Hf2P3 (Cmcm)

This crystal was built from Hf2B3 (Cmcm; itself a constructed crystal) by replacing B by P.

How was it computed?
VASP relaxed the cell in r2SCAN, with PBE PAW potentials (P, Hf_pv), a 520 eV cutoff, Gaussian smearing of 0.1 eV. A copy was also relaxed with PBEsol (VASP) and the machine-learned potential PET-OMat-S.

Computing times, on virtual CPUs of a shared AMD EPYC server
Method | k-points | One run
r2SCAN (VASP) | 8×7×7 | 4 min on 4 CPUs
PBEsol (VASP) | 8×7×7 | 3.7 min on 2 CPUs
MS-PBEl (VASP) | 8×7×7 | 2.4 min on 6 CPUs
PET-OMat-S | n/a | under 1 s on 1 CPU
One run is the wall time to compute the 10-atom cell from scratch, at fixed geometry with those k-points, plus any analysis of its bands, orbitals and charges, which differs between methods.

An atom moved by 1.7 Å as the cell relaxed, so its bonds may not be those that it was built with. The cell's proportions changed by 41% as it relaxed. A machine-learned potential finds that this structure, once disturbed, distorts and gains at least 41 meV per atom. The formation energy's elemental references include orthorhombic P. Optical values are for the mean permittivity over polarisations, from direct transitions, broadened by 0.1 eV or more, and lack excitons, local fields and phonons. They have a k-mesh of their own (12×10×10), which can leave them a few per cent off. Free electrons have Gaussian fillings of 0.2 eV here, and an assumed damping of 0.1 eV. In tests on known metals, the reflectance of orange or red light was typically 5 points off, but up to 30 in coloured ones such as copper and gold.

Where are the atoms?
The crystal is orthorhombic (Cmcm). Its primitive cell in POSCAR format:
Hf2P3
1.0
0 0 -3.477
-3.5158 0 0
-1.7579 14.6773 0
P Hf
6 4
Direct
0.75 0.6235 0.753
0.25 0.3765 0.247
0.75 0.5467 0.9066
0.25 0.4533 0.0934
0.75 0.2823 0.4353
0.25 0.7177 0.5647
0.75 0.9176 0.1649
0.25 0.0824 0.8351
0.75 0.1884 0.6232
0.25 0.8116 0.3768

What is known of its stability?
At 0 K, PET-OMat-S finds it unstable, with imaginary vibration in a supercell of 80 atoms (down to 96i cm⁻¹).

What does the calculation predict?
Property | r2SCAN | PBEsol | PET-OMat-S
Formation energy (eV/atom) | −0.919 | −0.927 | −0.849
Volume per atom (Å³) | 17.94 | 17.05 | 18.12
Reflectance at 589 nm (%) | 45.3 | 49.9 | n/a
Refractive index at 589 nm | 3.05 | 3.41 | n/a

It has no band gap in r2SCAN, and the states at the Fermi level are mainly Hf d and P p.